Relaxed point defects in AlIn4As5 (C2)

Each is one defect in a periodic cell, named by the atoms that it adds and removes. Nearby atoms may have rearranged, and its site needn't be the most stable one. Unless it was free, the lattice is the bulk crystal's, which may come from another functional.

One interstitial In atom (Al6As30In25, charge +3), relaxed in r2SCAN:
61
Lattice="6.7175 -9.0253 0.0072 6.7175 9.0253 0.0072 -0.0324 0 13.476" pbc="T T T"
As 6.718 4.289 0.009
Al 4.674 -3.024 0.616
Al 11.418 -0.015 0.636
Al 4.703 2.99 0.616
As 9.473 -4.588 1.145
As 2.769 -1.547 1.158
As 9.5 1.472 1.181
In 7.354 0.079 1.774
In 7.388 -6.04 1.886
In 7.407 6.013 1.881
As 5.354 -4.466 2.483
As 12.118 -1.413 2.532
As 5.326 1.573 2.545
In 10.161 -3.021 3.112
In 3.349 -0.032 3.222
In 10.061 3.04 3.226
As 1.345 1.504 3.933
As 8.065 -1.466 3.967
As 8.075 4.581 3.984
In 5.88 -3.014 4.568
In 6.173 2.936 4.608
In 12.774 -0.017 4.657
As 3.989 -1.437 5.346
As 10.806 1.594 5.299
As 4.048 4.532 5.349
In 8.734 -6.198 6.062
In 8.725 -2.955 6.069
In 8.738 0.221 6.053
In 8.737 6.022 6.065
As 6.68 -4.51 6.738
As 6.751 7.584 6.734
As 6.649 1.573 6.786
In 4.663 -0.011 7.432
In 4.543 -6.084 7.482
In 4.851 6.027 7.523
As 9.402 -1.432 8.155
As 2.678 1.515 8.187
As 9.377 4.588 8.158
In 0.67 -0.024 8.845
In 7.383 3.041 8.851
In 7.293 -3 8.974
As 5.288 -1.458 9.514
As 12.082 1.518 9.502
As 5.341 4.514 9.556
In 3.307 -3.012 10.272
In 3.327 2.991 10.258
In 10.073 0.085 10.378
As 8.014 1.583 10.949
As 8.051 -4.477 10.977
As 1.321 -1.436 10.952
In 5.99 -6.024 11.588
In 5.99 -0.002 11.579
In 6.028 6.014 11.596
As 3.91 -4.562 12.305
As 10.641 -1.566 12.327
As 3.912 1.457 12.316
Al 1.987 -0.016 12.846
Al 8.707 -3.026 12.852
Al 8.703 2.997 12.852
As 6.68 -7.746 13.468
As 6.677 -1.739 13.472

One interstitial In atom (Al6As30In25, charge +1), relaxed in r2SCAN:
61
Lattice="6.7175 -9.0253 0.0072 6.7175 9.0253 0.0072 -0.0324 0 13.476" pbc="T T T"
As 6.715 -1.727 0.01
As 6.715 4.247 0.011
Al 11.397 -0.009 0.564
Al 4.707 -3.036 0.651
Al 4.694 2.963 0.653
As 9.475 -4.585 1.154
As 2.792 -1.546 1.218
As 9.491 1.454 1.173
In 7.392 -6.031 1.914
In 7.403 -0.013 1.908
In 7.449 5.956 1.884
As 12.057 -1.533 2.364
As 5.384 -4.436 2.555
As 5.373 1.564 2.558
In 10.041 -3.007 3.178
In 10.121 2.997 3.233
In 3.393 -0.008 3.286
As 8.075 -1.475 3.983
As 1.374 1.536 3.995
As 8.126 4.534 3.982
In 12.675 -0.145 4.45
In 6.119 2.995 4.639
In 6.04 -2.986 4.659
As 4.222 4.705 5.269
As 4.035 -1.461 5.374
As 10.733 1.552 5.361
In 8.972 -5.8 5.975
In 8.719 0.009 6.047
In 8.718 6.063 6.025
In 6.715 -7.499 6.741
As 6.699 -4.463 6.742
As 6.7 1.53 6.744
As 6.699 7.573 6.75
In 4.68 0.016 7.449
In 4.441 -5.829 7.511
In 4.676 6.073 7.479
As 9.352 -1.46 8.13
As 2.665 1.558 8.129
As 9.195 4.686 8.222
In 7.347 -2.99 8.83
In 7.29 2.989 8.851
In 0.728 -0.153 9.047
As 5.314 -1.475 9.51
As 12.028 1.511 9.5
As 5.28 4.53 9.506
In 10.005 -0.014 10.227
In 3.354 -3.013 10.313
In 3.282 3 10.258
As 8.012 -4.437 10.934
As 8.024 1.567 10.942
As 1.339 -1.54 11.133
In 6.008 -6.036 11.569
In 5.999 -0.016 11.585
In 5.949 5.946 11.608
As 3.928 -4.583 12.338
As 10.605 -1.56 12.281
As 3.909 1.453 12.318
Al 8.687 -3.041 12.844
Al 8.707 2.969 12.845
Al 2.002 -0.007 12.93
As 6.682 -7.739 13.48

In in place of one As atom (Al6As29In25, charge -2), loosely relaxed in r2SCAN:
60
Lattice="6.7175 -9.0253 0.0072 6.7175 9.0253 0.0072 -0.0324 0 13.476" pbc="T T T"
As 6.716 -7.732 0.006
Al 4.685 -3.04 0.555
Al 11.427 -0.025 0.654
Al 4.692 3.002 0.664
As 2.776 -1.557 1.135
As 9.516 1.493 1.145
As 9.503 -4.545 1.26
In 7.388 -6.019 1.934
In 7.43 0.027 1.89
In 7.405 6.011 1.919
As 5.349 -4.416 2.449
As 5.381 1.583 2.545
As 12.093 -1.426 2.572
In 3.346 0.012 3.197
In 10.139 2.997 3.246
In 10.094 -2.995 3.329
As 8.049 -1.454 3.936
As 1.381 1.528 3.967
As 8.129 4.541 3.972
In 6.012 -3.004 4.6
In 12.766 0.041 4.682
In 6.106 3.02 4.658
As 4.002 -1.419 5.284
As 10.687 1.499 5.344
As 4.099 4.522 5.353
In 8.763 -6.022 6.082
In 8.708 -0.043 6.051
In 8.751 6.048 6.053
In 6.692 -4.465 6.735
As 6.699 1.511 6.744
As 6.703 7.552 6.741
In 4.638 -6.022 7.428
In 4.699 -0.054 7.433
In 4.654 6.048 7.427
As 9.296 4.528 8.134
As 9.394 -1.427 8.193
As 2.719 1.487 8.151
In 0.635 0.034 8.805
In 7.294 3.02 8.828
In 7.395 -3.024 8.879
As 5.358 -1.472 9.542
As 12.013 1.507 9.524
As 5.266 4.537 9.509
In 3.305 -2.994 10.158
In 3.265 2.987 10.245
In 10.044 -0.004 10.286
As 1.305 -1.43 10.918
As 8.017 1.58 10.939
As 8.05 -4.429 11.035
In 6.01 -6.028 11.548
In 5.97 0.019 11.589
In 5.994 6.007 11.563
As 3.9 -4.543 12.225
As 3.888 1.485 12.344
As 10.624 -1.562 12.353
Al 1.973 -0.025 12.835
Al 8.713 3.003 12.821
Al 8.717 -3.049 12.929
As 6.687 -1.708 13.479
As 6.685 4.3 13.479

In in place of one As atom (Al6As29In25, charge -1, atomic moments summing to 0.6 μB), loosely relaxed in r2SCAN:
60
Lattice="6.7175 -9.0253 0.0072 6.7175 9.0253 0.0072 -0.0324 0 13.476" pbc="T T T"
As 6.72 -1.725 0.007
Al 4.678 -3.038 0.553
Al 11.424 -0.021 0.65
Al 4.705 2.997 0.657
As 2.775 -1.552 1.14
As 9.492 1.464 1.155
As 9.525 -4.54 1.254
In 7.425 -6.031 1.914
In 7.419 -0.017 1.914
In 7.401 6.018 1.917
As 5.348 -4.469 2.412
As 5.391 1.569 2.544
As 12.099 -1.405 2.572
In 3.37 -0.005 3.209
In 10.119 2.979 3.234
In 10.118 -2.989 3.316
As 8.047 -1.507 3.984
As 1.401 1.532 3.975
As 8.137 4.546 3.964
In 5.97 -3.072 4.536
In 6.141 2.997 4.645
In 12.772 0.061 4.684
As 4.02 -1.455 5.304
As 4.177 4.555 5.333
As 10.693 1.52 5.352
In 8.863 -5.965 6.021
In 8.716 6.063 6.04
In 8.713 -0.047 6.071
In 6.717 -4.491 6.749
As 6.705 1.508 6.746
As 6.688 7.576 6.741
In 4.511 -5.943 7.434
In 4.693 -0.039 7.429
In 4.666 6.05 7.442
As 2.708 1.522 8.126
As 9.365 -1.472 8.191
As 9.221 4.582 8.156
In 0.635 0.059 8.79
In 7.269 2.999 8.845
In 7.378 -3.069 8.96
As 5.346 -1.475 9.536
As 12.017 1.558 9.481
As 5.266 4.54 9.519
In 3.285 -2.972 10.184
In 3.277 2.981 10.247
In 10.047 0.004 10.25
As 1.292 -1.399 10.914
As 8.025 1.575 10.943
As 8.057 -4.461 11.076
In 5.987 -6.03 11.563
In 5.988 0.005 11.594
In 5.997 6.016 11.566
As 3.884 -4.546 12.233
As 10.632 -1.543 12.333
As 3.905 1.474 12.336
Al 1.978 -0.017 12.835
Al 8.7 2.996 12.835
Al 8.732 -3.033 12.931
As 6.683 -7.735 13.478
As 6.684 4.308 13.479

One interstitial Al atom (Al13As60In48, charge +3), relaxed in r2SCAN:
121
Lattice="13.4349 6.0169 0.0145 -6.6851 3.0084 -13.4832 -6.7175 15.0422 -0.0072" pbc="T T T"
As -6.693 4.307 -13.477
As 0.028 7.315 -13.468
As -6.682 16.336 -13.479
As 0.045 19.325 -13.452
Al -8.688 8.997 -12.876
Al -8.699 15.028 -12.867
Al -2.009 18.039 -12.859
Al -1.992 6.01 -12.833
Al 4.733 9.006 -12.839
Al -1.989 12.011 -12.846
As 2.799 16.479 -12.351
As -3.919 7.492 -12.307
As 2.801 10.476 -12.306
As -3.909 13.501 -12.323
As -10.614 16.514 -12.29
As -3.918 19.52 -12.304
In -6.002 6.025 -11.57
In 0.699 9.024 -11.554
In -5.984 12.02 -11.606
In 0.716 15.015 -11.596
In -6.013 18.053 -11.574
In 0.695 21.109 -11.627
As -7.993 13.635 -10.959
As -1.335 16.58 -10.99
As -1.309 4.605 -10.933
As 5.385 7.588 -10.908
As -1.339 10.601 -10.937
As 5.376 13.62 -10.93
In 3.48 18.042 -10.367
In -3.345 15.034 -10.25
In -3.331 9.024 -10.229
In 3.407 12.006 -10.236
In -10.034 18.104 -10.248
In -3.355 21.075 -10.242
As -5.336 4.562 -9.49
As 1.373 7.561 -9.481
As -5.33 10.601 -9.489
As 1.376 13.529 -9.535
As -5.325 16.585 -9.501
As 1.417 19.516 -9.407
In -7.277 8.988 -8.852
In -0.811 18.057 -8.911
In -0.654 6.039 -8.816
In 6.066 9.069 -8.825
In -0.64 12.003 -8.821
In -7.348 15.063 -8.839
As -2.625 13.594 -8.164
As -9.326 16.645 -8.168
As -2.669 7.575 -8.14
As 4.04 10.569 -8.133
As 3.986 16.647 -8.09
As -2.713 19.63 -8.132
In -4.676 6.055 -7.431
In 2.04 9.031 -7.413
In -4.625 12.054 -7.41
In 2.047 14.868 -7.418
In -4.708 18.073 -7.431
Al 2.038 18.094 -7.414
In 2.048 21.284 -7.427
As -6.636 13.614 -6.758
As 0.092 16.633 -6.769
As 0.013 4.568 -6.735
As 6.68 7.597 -6.719
As 0.016 10.55 -6.736
As 6.712 13.583 -6.713
In -2.018 3.074 -6.054
In -2.008 9.031 -6.057
In 4.712 12.018 -6.053
In 4.683 6.042 -6.045
In -2.085 15.004 -6.033
In 4.889 18.071 -5.95
As 2.674 19.543 -5.432
As -4.038 4.579 -5.349
As 2.685 7.567 -5.332
As -4.006 10.576 -5.339
As 2.704 13.533 -5.297
As -4.003 16.629 -5.346
In 0.673 6.032 -4.649
In 7.391 9.068 -4.642
In 0.668 12.003 -4.65
In 7.43 15.046 -4.64
In -6.003 15.066 -4.646
In 0.596 18.065 -4.501
As -1.35 1.528 -4.028
As 5.311 4.574 -3.964
As -1.359 7.549 -3.994
As 5.349 10.555 -3.977
As -1.327 13.576 -3.986
As 5.388 16.537 -3.92
In -3.36 6.022 -3.251
In -3.357 12.044 -3.256
In 3.327 3.01 -3.204
In 10.096 6.07 -3.172
In 3.341 9.022 -3.24
In 3.344 15.029 -3.233
As 8.05 7.587 -2.554
As 1.331 4.581 -2.543
As 1.35 10.595 -2.535
As -5.348 13.619 -2.54
As 8.072 13.603 -2.533
As 1.359 16.589 -2.495
In -0.694 2.992 -1.918
In 6.021 6.018 -1.877
In -0.682 9.016 -1.924
In 6.036 12.025 -1.912
In -0.705 15.034 -1.886
In 6.068 18.053 -1.878
As 3.936 7.488 -1.168
As -2.761 10.502 -1.186
As 10.661 10.483 -1.171
As 3.948 13.496 -1.171
As -2.779 16.51 -1.153
As 3.95 19.498 -1.173
Al 8.754 15.032 -0.651
Al 2.019 5.991 -0.635
Al 8.75 8.992 -0.63
Al 2.017 12.016 -0.637
Al -4.706 15.029 -0.62
Al 2.011 18.041 -0.608
As 0.002 7.306 -0.016
As 6.72 10.299 -0.015

As in place of one In atom (Al12As61In47, charge +2), relaxed in r2SCAN:
120
Lattice="13.4349 6.0169 0.0145 -6.6851 3.0084 -13.4832 -6.7175 15.0422 -0.0072" pbc="T T T"
As -6.689 4.273 -13.464
As -6.685 10.321 -13.479
As 0.036 13.324 -13.471
As -6.669 16.335 -13.441
Al -1.999 6.004 -12.881
Al -1.971 18.028 -12.87
Al -8.701 9.008 -12.839
Al 4.72 8.979 -12.816
Al -1.988 12.026 -12.818
Al -8.696 15.014 -12.842
As -3.916 7.473 -12.306
As 2.809 10.481 -12.296
As -3.928 13.52 -12.274
As -10.632 16.494 -12.329
As 2.819 16.525 -12.292
As -3.9 19.51 -12.325
In -6.007 6.002 -11.565
In 0.713 9.024 -11.578
In -6.001 12.013 -11.551
In 0.745 15.026 -11.567
In -5.999 18.099 -11.569
In 0.712 21.039 -11.571
As -1.348 4.574 -10.966
As -1.304 16.618 -10.955
As 5.388 7.551 -10.896
As -1.318 10.591 -10.927
As -8.018 13.627 -10.913
As 5.403 13.606 -10.924
In -10.06 18.039 -10.254
In -3.37 21.047 -10.251
In -3.289 8.989 -10.223
In 3.409 12.029 -10.229
In -3.261 15.042 -10.201
In 3.392 18.059 -10.203
As -5.336 4.526 -9.488
As 1.396 7.569 -9.48
As -5.308 10.523 -9.492
As 1.397 13.56 -9.488
As 1.343 19.578 -9.472
As -5.31 16.641 -9.389
In -0.607 6.011 -8.888
In -7.35 9.016 -8.823
In 6.065 9.024 -8.807
In -0.619 12.025 -8.826
In -7.392 15.041 -8.762
In -0.646 17.988 -8.815
As -9.413 16.575 -8.155
As -2.626 7.506 -8.123
As 4.061 10.571 -8.133
As -2.66 13.546 -8.139
As 4.067 16.578 -8.137
As -2.764 19.508 -8.087
In -4.668 6.009 -7.423
In 2.05 9.062 -7.409
In -4.662 12.003 -7.424
In 2.072 15.033 -7.424
As -4.678 18.06 -7.429
In 2.022 21.043 -7.402
As 0.118 4.457 -6.778
As 6.697 7.506 -6.745
As 0.013 10.562 -6.731
As -6.694 13.526 -6.746
As 6.746 13.553 -6.729
As 0.046 16.568 -6.727
In -2.009 2.946 -6.055
In -2 9.023 -6.063
In -1.985 15.054 -6.114
In 4.666 6.02 -5.981
In 4.713 12.04 -6.048
In 4.693 18.033 -6.046
As -4.059 16.653 -5.462
As -3.99 4.524 -5.359
As 2.687 7.584 -5.326
As -4.011 10.546 -5.34
As 2.702 13.571 -5.337
As 2.7 19.583 -5.33
In 7.398 9.001 -4.661
In 0.663 12.066 -4.663
In -6.098 15.04 -4.696
In 0.726 6.015 -4.623
In 7.399 15.032 -4.648
In 0.693 18.046 -4.64
As -1.367 1.521 -3.963
As 5.38 4.533 -3.961
As -1.353 7.499 -4.019
As 5.383 10.547 -3.993
As -1.386 13.599 -3.995
As 5.368 16.557 -3.988
In 3.338 3.066 -3.251
In -3.364 12.023 -3.257
In -3.373 5.99 -3.247
In 10.047 5.996 -3.22
In 3.356 9.054 -3.227
In 3.357 15.03 -3.246
As -5.348 13.629 -2.585
As 1.331 4.576 -2.509
As 8.07 7.59 -2.532
As 1.34 10.62 -2.546
As 8.081 13.598 -2.535
As 1.358 16.602 -2.537
In -0.702 2.987 -1.874
In 6.033 6.032 -1.883
In -0.668 8.996 -1.931
In 6.048 12.016 -1.909
In -0.676 15.035 -1.898
In 6.044 18.049 -1.932
As 3.938 7.505 -1.155
As -2.749 10.485 -1.184
As 3.954 13.488 -1.174
As -2.787 16.505 -1.22
As 3.957 19.506 -1.164
As 10.657 10.491 -1.146
Al 2.025 6.009 -0.609
Al 8.738 8.997 -0.614
Al 2.028 12.015 -0.623
Al -4.702 15.017 -0.648
Al 8.754 15.019 -0.63
Al 2.023 18.033 -0.645
As 6.72 4.295 0.002
As 6.732 16.338 -0.014

As in place of one Al atom (Al11As61In48, charge +2), relaxed in r2SCAN:
120
Lattice="13.4349 6.0169 0.0145 -6.6851 3.0084 -13.4832 -6.7175 15.0422 -0.0072" pbc="T T T"
As 0.059 7.28 -13.462
Al -8.679 8.985 -12.857
Al -1.98 5.985 -12.846
Al 4.737 9.021 -12.836
Al -1.98 11.987 -12.842
Al -8.724 14.997 -12.84
As -1.987 18.02 -12.848
As -3.9 7.472 -12.307
As 2.81 10.492 -12.295
As -3.911 13.471 -12.306
As -10.636 16.498 -12.319
As 2.833 16.495 -12.289
As -3.932 19.512 -12.27
In -5.992 6.004 -11.571
In 0.727 9.016 -11.567
In -6.012 11.999 -11.562
In 0.77 14.999 -11.604
In -6.056 17.968 -11.542
In 0.713 21.087 -11.489
As -1.308 4.581 -10.931
As 5.402 7.621 -10.917
As -1.309 10.589 -10.932
As -8.03 13.601 -10.937
As 5.412 13.605 -10.926
As -1.32 16.606 -10.925
In -3.308 9.012 -10.235
In 3.406 12.046 -10.23
In -3.386 15.009 -10.233
In -10.033 18.042 -10.234
In 3.421 18.04 -10.213
In -3.27 21.093 -10.165
As -5.315 4.542 -9.494
As 1.388 7.537 -9.492
As -5.315 10.545 -9.492
As 1.378 13.576 -9.479
As -5.338 16.566 -9.459
As 1.416 19.584 -9.47
In -0.641 6.015 -8.806
In -7.348 9.024 -8.83
In 6.085 9.059 -8.792
In -0.638 12.028 -8.824
In -7.377 15.031 -8.811
In -0.631 18.127 -8.781
As -2.643 13.585 -8.15
As -2.654 7.555 -8.142
As 4.049 10.578 -8.136
As -9.374 16.587 -8.145
As 4.066 16.573 -8.132
As -2.674 19.595 -8.103
In -4.658 6.023 -7.423
In 2.055 9.033 -7.416
In -4.665 12.048 -7.439
In 2.056 15.059 -7.412
In -4.684 18.061 -7.39
In 2.052 21.094 -7.395
As 0.01 16.564 -6.759
As 0.013 4.544 -6.725
As 6.732 7.563 -6.723
As 0.025 10.553 -6.744
As -6.69 13.559 -6.743
As 6.741 13.555 -6.739
In -2.011 3.017 -6.054
In -2.003 9.031 -6.065
In 4.712 12.047 -6.057
In -2.019 15.054 -6.058
In 4.705 18.071 -6.071
In 4.712 6.048 -6.023
As -4.009 10.57 -5.361
As -4.018 4.548 -5.343
As 2.693 7.564 -5.332
As 2.695 13.564 -5.331
As -4.025 16.572 -5.332
As 2.696 19.588 -5.34
In 0.672 12.033 -4.657
In -6.049 15.04 -4.661
In 7.41 15.048 -4.682
In 0.665 18.07 -4.683
In 0.683 6.024 -4.646
In 7.398 9.039 -4.638
As -1.353 1.525 -3.994
As 5.356 4.529 -3.979
As -1.345 7.556 -3.992
As 5.342 10.558 -3.982
As -1.361 13.552 -4
As 5.375 16.566 -4.012
In -3.336 6 -3.26
In 10.062 6.028 -3.256
In -3.372 12.02 -3.263
In 3.338 15.095 -3.292
In 3.344 3.004 -3.24
In 3.349 9.008 -3.23
As 8.091 13.605 -2.567
As 1.331 16.612 -2.562
As 1.354 4.58 -2.54
As 8.068 7.588 -2.534
As 1.367 10.613 -2.535
As -5.362 13.593 -2.544
In 5.993 18.078 -1.968
In -0.673 2.993 -1.919
In 6.052 5.99 -1.905
In -0.683 9.014 -1.905
In 6.122 11.984 -1.921
In -0.703 15.026 -1.927
As 3.959 7.465 -1.167
As -2.8 10.486 -1.174
As 10.675 10.485 -1.165
As 3.968 13.483 -1.207
As -2.773 16.5 -1.174
As 3.945 19.537 -1.172
Al 2.04 18.036 -0.692
Al 2.033 5.982 -0.629
Al 8.763 8.989 -0.631
Al 1.983 11.987 -0.583
Al 8.765 14.947 -0.634
Al -4.701 15.017 -0.638
As 0.007 1.289 -0.002
As 0.013 7.302 -0.006
As 6.728 10.288 0.004
As -0.025 13.313 -0.009
As 6.729 16.36 -0.002

Al in place of one As atom (Al13As59In48, charge -2), relaxed in r2SCAN:
120
Lattice="13.4349 6.0169 0.0145 -6.6851 3.0084 -13.4832 -6.7175 15.0422 -0.0072" pbc="T T T"
As -6.681 4.305 -13.475
As 0.027 7.306 -13.471
As 0.038 19.344 -13.474
Al -8.712 8.992 -12.874
Al -8.69 15.013 -12.862
Al -1.979 18.023 -12.853
Al -1.994 5.997 -12.831
Al 4.726 9.023 -12.827
Al -1.976 12.009 -12.84
As -3.918 7.476 -12.283
As 2.803 10.505 -12.291
As -3.893 13.518 -12.33
As -10.615 16.493 -12.339
As 2.819 16.511 -12.275
As -3.901 19.514 -12.31
In 0.718 9.022 -11.559
In -5.978 12.041 -11.584
In 0.73 15.026 -11.556
In -5.992 18.04 -11.569
In 0.709 21.071 -11.573
In -6.015 6.003 -11.533
As 5.391 13.631 -10.96
As -1.314 4.567 -10.936
As 5.41 7.617 -10.923
As -1.318 10.6 -10.926
As -8.028 13.613 -10.947
As -1.308 16.619 -10.935
In -10.038 18.028 -10.256
In -3.324 9.028 -10.197
In 3.428 12.038 -10.208
In -3.302 15.035 -10.232
In 3.39 18.074 -10.207
In -3.291 21.066 -10.241
As -5.285 4.518 -9.488
As 1.404 7.526 -9.504
As -5.347 10.575 -9.527
As 1.4 13.569 -9.472
As -5.317 16.566 -9.491
As 1.377 19.616 -9.491
In -0.624 6.019 -8.829
In -7.345 8.979 -8.791
In 6.075 9.077 -8.804
In -0.628 12.041 -8.812
In -7.351 15.035 -8.819
In -0.631 18.063 -8.819
As -2.63 7.525 -8.152
As 4.06 16.609 -8.162
As 4.024 10.557 -8.112
As -2.662 13.568 -8.139
As -9.365 16.578 -8.149
As -2.655 19.596 -8.141
In -4.727 6.075 -7.404
In 2.037 9.025 -7.433
In -4.665 12.003 -7.426
In 2.082 15.059 -7.401
In -4.663 18.063 -7.423
In 2.044 21.084 -7.408
As 0.019 4.528 -6.74
As 6.734 7.567 -6.727
As 0.011 10.548 -6.733
As -6.692 13.545 -6.747
Al 6.731 13.578 -6.735
As 0.025 16.573 -6.743
In 4.708 6.044 -6.054
In -2.042 9.04 -6.08
In 4.761 12.092 -6.058
In -2.005 15.052 -6.065
In -2.001 2.994 -6.04
In 4.709 18.027 -6.048
As -3.993 4.522 -5.368
As 2.684 7.555 -5.335
As -4.023 10.58 -5.31
As 2.662 13.548 -5.326
As -4.022 16.577 -5.346
As 2.703 19.591 -5.342
In 0.664 6.021 -4.658
In 0.647 12.051 -4.654
In -6.031 15.018 -4.664
In 7.38 14.988 -4.687
In 0.679 18.06 -4.662
In 7.391 9.066 -4.644
As -1.338 1.497 -3.981
As 5.356 4.538 -3.991
As -1.374 7.54 -4.009
As 5.317 10.528 -3.978
As -1.37 13.586 -3.975
As 5.387 16.59 -3.956
In -3.405 6.01 -3.28
In 3.364 15.05 -3.282
In 3.345 3.007 -3.247
In 10.058 6.012 -3.236
In 3.347 9.001 -3.221
In -3.365 12.04 -3.248
As 1.346 4.58 -2.54
As 8.062 7.592 -2.539
As 1.344 10.595 -2.547
As -5.368 13.602 -2.534
As 8.076 13.63 -2.501
As 1.366 16.63 -2.542
In -0.69 2.993 -1.912
In 6.034 6.005 -1.908
In -0.687 9.003 -1.929
In 6.048 12.018 -1.935
In -0.667 15.053 -1.914
In 6.009 18.055 -1.895
As -2.766 10.483 -1.177
As 10.653 10.493 -1.191
As 3.957 13.509 -1.192
As -2.77 16.515 -1.173
As 3.939 7.46 -1.145
As 3.932 19.538 -1.148
Al 2.038 12.022 -0.653
Al 2.017 5.976 -0.612
Al 8.74 9.001 -0.626
Al -4.697 15.024 -0.638
Al 8.747 15.009 -0.598
Al 2.022 18.036 -0.626
As -0.001 7.306 -0.005
As 6.723 10.318 0.003
As 0.013 13.327 -0.008
